Relaxed crystal structures

FePt2Cu (P4/mmm), relaxed in r2SCAN+rVV10:
{"group": "P4/mmm", "cell": {"a": 3.918, "c": 3.525}, "sites": [["Fe", "1a", 0, 0, 0], ["Cu", "1c", 0.5, 0.5, 0], ["Pt", "2e", 0, 0.5, 0.5]]}

FeNiPt2 (P4/mmm), relaxed in r2SCAN+rVV10:
{"group": "P4/mmm", "cell": {"a": 3.841, "c": 3.627}, "sites": [["Fe", "1a", 0, 0, 0], ["Ni", "1c", 0.5, 0.5, 0], ["Pt", "2e", 0, 0.5, 0.5]]}

FeNi2Pt (P4/mmm), relaxed in r2SCAN+rVV10:
{"group": "P4/mmm", "cell": {"a": 3.648, "c": 3.646}, "sites": [["Fe", "1a", 0, 0, 0], ["Pt", "1c", 0.5, 0.5, 0], ["Ni", "2e", 0, 0.5, 0.5]]}

MnFePt2 (P4/mmm), relaxed in r2SCAN+rVV10:
{"group": "P4/mmm", "cell": {"a": 3.943, "c": 3.631}, "sites": [["Fe", "1a", 0, 0, 0], ["Mn", "1c", 0.5, 0.5, 0], ["Pt", "2e", 0, 0.5, 0.5]]}

MnFePt2 (I4/mmm), relaxed in r2SCAN+rVV10:
{"group": "I4/mmm", "cell": {"a": 3.953, "c": 7.229}, "sites": [["Fe", "2a", 0, 0, 0], ["Mn", "2b", 0, 0, 0.5], ["Pt", "4d", 0, 0.5, 0.25]]}

MnFeAu2 (Fm-3m), relaxed in r2SCAN+rVV10:
{"group": "Fm-3m", "cell": {"a": 6.306}, "sites": [["Fe", "4a", 0, 0, 0], ["Mn", "4b", 0.5, 0.5, 0.5], ["Au", "8c", 0.25, 0.25, 0.25]]}

FeNi2Pt (I4/mmm), relaxed in r2SCAN+rVV10:
{"group": "I4/mmm", "cell": {"a": 3.653, "c": 7.258}, "sites": [["Fe", "2a", 0, 0, 0], ["Pt", "2b", 0, 0, 0.5], ["Ni", "4d", 0, 0.5, 0.25]]}

FeNi2Pt (P42/mmc), relaxed in r2SCAN+rVV10:
{"group": "P4_2/mmc", "cell": {"a": 3.653, "c": 7.26}, "sites": [["Fe", "2e", 0, 0, 0.25], ["Ni", "2f", 0.5, 0.5, 0.25], ["Pt", "2c", 0, 0.5, 0], ["Ni", "2d", 0, 0.5, 0.5]]}

FeNi2Pt (P4/mmm), relaxed in r2SCAN+rVV10:
{"group": "P4/mmm", "cell": {"a": 3.73, "c": 6.981}, "sites": [["Pt", "2f", 0, 0.5, 0], ["Ni", "2e", 0, 0.5, 0.5], ["Fe", "2g", 0, 0, 0.2691], ["Ni", "2h", 0.5, 0.5, 0.2652]]}
